Relaxed surfaces of BaPLi (P-6m2)

Miller indices refer to the conventional cell with roughly a = 4.5 Å, c = 4.4 Å. A slab's termination, or an adsorbate's site, needn't be the most stable one. Unless it was free, the lattice is the bulk crystal's, which may come from another functional.

A (10-11) slab (10 Ba, 10 Li and 10 P atoms), relaxed in r2SCAN with the first 12 atoms held:
30
Lattice="6.3158 0 0 -3.0895 8.2768 0 0 0 30.3922" pbc="T T F"
P 1.75 0.653 12.764
P 0.205 4.792 12.764
Ba 3.363 3.613 13.25
Ba 1.818 7.751 13.25
Li 0.205 2.434 13.737
Li -1.34 6.572 13.737
P 4.976 1.857 15.682
P 3.431 5.996 15.682
Ba 1.818 0.679 16.169
Ba 0.274 4.817 16.169
Li 3.431 3.638 16.655
Li 1.887 7.777 16.655
Li 2.454 5.646 8.609
P 3.343 3.745 9.962
P 1.928 7.654 9.992
Ba 0.176 2.435 10.216
Ba -1.237 6.606 10.395
Li 3.413 1.29 10.482
Li 1.809 5.374 10.972
P 1.944 3.089 18.626
P 0.347 7.191 18.716
Ba 5.058 1.845 19.054
Ba 3.466 6.053 19.147
Li 1.922 0.74 19.54
Li 0.324 4.812 19.49
P 0.476 0.285 21.532
P -1.108 4.179 21.483
Ba 2.016 3.18 21.751
Ba -0.012 7.03 21.978
Li 5.505 2.018 22.456

A (0001) slab (6 Ba, 6 Li and 6 P atoms), relaxed in r2SCAN:
18
Lattice="4.4173 0 0 0 7.651 0 0 0 29.342" pbc="T T F"
Ba 0 0.157 8.36
Li 0 4.787 9.706
P 2.209 6.436 9.952
Li 2.209 1.482 10.21
P 0 2.442 10.421
Ba 2.209 3.884 12.383
Ba 0 7.585 12.447
Li 2.209 1.28 14.639
P 2.209 6.381 14.625
P 0 2.555 14.717
Li 0 5.106 14.703
Ba 2.209 3.76 16.895
Ba 0 0.059 16.959
P 2.209 6.267 18.921
Li 0 5.307 19.132
P 0 2.61 19.39
Li 2.209 0.961 19.636
Ba 2.209 3.982 20.982

A (10-11) slab (5 Ba, 5 Li and 5 P atoms), relaxed in r2SCAN with the first 3 atoms held:
15
Lattice="4.4173 0 0 2.2086 5.917 0 0 0 28.4465" pbc="T T F"
P 4.417 1.868 13.737
Ba 2.209 4.414 14.223
Li 2.209 1.043 14.71
P 2.209 1.157 8.205
Ba 4.417 3.509 8.249
Li 4.417 0.186 8.752
P 2.209 4.356 10.902
Ba 2.209 0.903 11.27
Li 4.417 3.473 11.73
P 4.417 5.389 16.778
Ba 4.417 1.954 17.062
Li 2.209 4.516 17.664
P 2.209 2.985 19.734
Ba 4.417 5.553 19.89
Li 4.417 2.478 20.588

A (10-12) slab (8 Ba, 8 Li and 8 P atoms), relaxed in r2SCAN with the first 10 atoms held:
24
Lattice="4.4173 0 0 0 8.8833 0 0 0 30.7032" pbc="T T F"
P 0 5.637 12.436
Li 2.209 4.539 13.084
Ba 2.209 7.882 13.732
P 2.209 2.342 14.38
Li 0 1.244 15.028
Ba 0 4.588 15.676
P 0 7.931 16.324
Li 2.209 6.833 16.972
Ba 2.209 1.293 17.619
P 2.209 4.636 18.267
Ba 0 0.451 8.021
P 0 3.331 8.864
Li 2.209 2.358 9.193
Ba 2.209 5.467 9.826
P 2.209 8.77 10.126
Li 0 7.73 11.008
Ba 0 2.31 11.909
Li 0 3.6 18.864
Ba 0 6.971 19.667
P 0 1.465 20.184
Li 2.209 0.22 21.259
Ba 2.209 3.572 21.328
P 2.209 6.693 21.945
Li 0 6.886 22.963

A (11-22) slab (10 Ba, 10 Li and 10 P atoms), relaxed in r2SCAN:
30
Lattice="6.3158 0 0 0 7.651 0 0 0 30.0071" pbc="T T F"
Li 2.859 6.428 7.91
Ba 0.106 0.239 8.014
P 3.358 1.113 8.123
Li 1.752 2.68 9.243
P 1.461 5.14 9.409
Ba 4.833 3.726 9.539
Li 6.313 6.385 11.044
P 0.098 1.296 11.069
Ba 3.182 7.615 11.085
Ba 1.677 3.8 12.604
P 4.822 5.052 12.614
Li 4.837 2.506 12.665
Li 3.295 6.35 14.21
Ba 0.149 7.627 14.218
P 3.319 1.251 14.258
P 1.726 5.076 15.75
Li 1.75 2.524 15.797
Ba 4.895 3.801 15.789
Li 0.208 6.332 17.343
P 0.222 1.227 17.393
Ba 3.367 7.625 17.403
Ba 1.862 3.789 18.922
P 4.946 5.122 18.938
Li 5.047 2.56 18.963
Ba 0.212 7.551 20.468
P 3.583 1.315 20.598
Li 3.293 6.505 20.764
P 1.687 4.938 21.884
Ba 4.939 4.065 21.994
Li 2.185 2.603 22.098

A (11-22) slab with CO added as an adsorbate (6 Ba, 1 C, 6 Li, 1 O and 6 P atoms), relaxed in r2SCAN with the first 9 atoms held:
20
Lattice="6.3158 0 0 0 7.651 0 0 0 23.6928" pbc="T T F"
Li 2.873 6.419 6.676
Ba 0.116 0.225 6.757
P 3.375 1.094 6.899
Li 1.75 2.656 8.001
P 1.441 5.119 8.12
Ba 4.824 3.703 8.288
P 0.108 1.257 9.837
Li 0.001 6.354 9.758
Ba 3.193 7.603 9.873
Li 4.866 2.562 11.382
P 4.777 5.074 11.418
Ba 1.667 3.749 11.506
Ba 0.063 7.637 12.817
P 3.458 1.292 12.916
Li 3.325 6.519 13.178
P 1.532 5.361 14.47
Ba 4.822 3.853 14.576
Li 2.224 1.631 14.989
C 1.587 3.651 15.045
O 2.567 3.246 15.785

A (11-22) slab with CO added as an adsorbate (6 Ba, 1 C, 6 Li, 1 O and 6 P atoms), relaxed in r2SCAN with the first 9 atoms held:
20
Lattice="6.3158 0 0 0 7.651 0 0 0 23.6928" pbc="T T F"
Li 2.873 6.419 6.676
Ba 0.116 0.225 6.757
P 3.375 1.094 6.899
Li 1.75 2.656 8.001
P 1.441 5.119 8.12
Ba 4.824 3.703 8.288
P 0.108 1.257 9.837
Li 0.001 6.354 9.758
Ba 3.193 7.603 9.873
Ba 1.582 3.809 11.406
P 4.797 5.117 11.361
Li 4.919 2.62 11.731
P 3.091 1.15 12.9
Ba 0.075 7.597 12.919
Li 3.273 6.26 12.954
O 5.439 2.288 13.642
C 4.16 2.146 13.943
P 1.762 5.165 14.392
Li 2.331 2.804 14.596
Ba 5.078 4.499 14.952

A (11-22) slab with CO added as an adsorbate (6 Ba, 1 C, 6 Li, 1 O and 6 P atoms), relaxed in r2SCAN with the first 9 atoms held:
20
Lattice="6.3158 0 0 0 7.651 0 0 0 23.6928" pbc="T T F"
Li 2.873 6.419 6.676
Ba 0.116 0.225 6.757
P 3.375 1.094 6.899
Li 1.75 2.656 8.001
P 1.441 5.119 8.12
Ba 4.824 3.703 8.288
P 0.108 1.257 9.837
Li 0.001 6.354 9.758
Ba 3.193 7.603 9.873
Ba 1.622 3.813 11.352
P 4.812 5.123 11.393
Li 4.882 2.618 11.781
P 3.082 1.161 12.8
Ba 0.053 7.59 12.933
Li 3.229 6.267 12.969
C 4.344 1.892 13.868
P 1.75 5.059 14.344
Li 2.301 2.683 14.695
Ba 5.082 4.464 14.871
O 4.082 2.137 15.112

A (11-22) slab with CO added as an adsorbate (6 Ba, 1 C, 6 Li, 1 O and 6 P atoms), relaxed in r2SCAN with the first 9 atoms held:
20
Lattice="6.3158 0 0 0 7.651 0 0 0 23.6928" pbc="T T F"
Li 2.873 6.419 6.676
Ba 0.116 0.225 6.757
P 3.375 1.094 6.899
Li 1.75 2.656 8.001
P 1.441 5.119 8.12
Ba 4.824 3.703 8.288
P 0.108 1.257 9.837
Li 0.001 6.354 9.758
Ba 3.193 7.603 9.873
Ba 1.712 3.757 11.317
Li 4.904 2.532 11.437
P 4.802 5.087 11.379
Ba 0.085 7.56 12.937
P 3.451 1.283 13.03
Li 3.176 6.46 13.114
P 1.504 4.889 14.284
Ba 4.719 4.028 14.484
Li 2.023 2.522 14.565
C 0.867 2.926 16.166
O 0.016 3.252 16.877

A (11-22) slab (6 Ba, 6 Li and 6 P atoms), relaxed in r2SCAN with the first 9 atoms held:
18
Lattice="6.3158 0 0 0 7.651 0 0 0 23.6928" pbc="T T F"
Li 2.873 6.419 6.676
Ba 0.116 0.225 6.757
P 3.375 1.094 6.899
Li 1.75 2.656 8.001
P 1.441 5.119 8.12
Ba 4.824 3.703 8.288
P 0.108 1.257 9.837
Li 0.001 6.354 9.758
Ba 3.193 7.603 9.873
Ba 1.72 3.775 11.326
Li 4.914 2.525 11.436
P 4.801 5.081 11.363
Ba 0.081 7.519 12.904
P 3.481 1.293 13.085
Li 3.155 6.484 13.208
P 1.532 4.917 14.309
Ba 4.794 4.044 14.445
Li 2.033 2.587 14.518
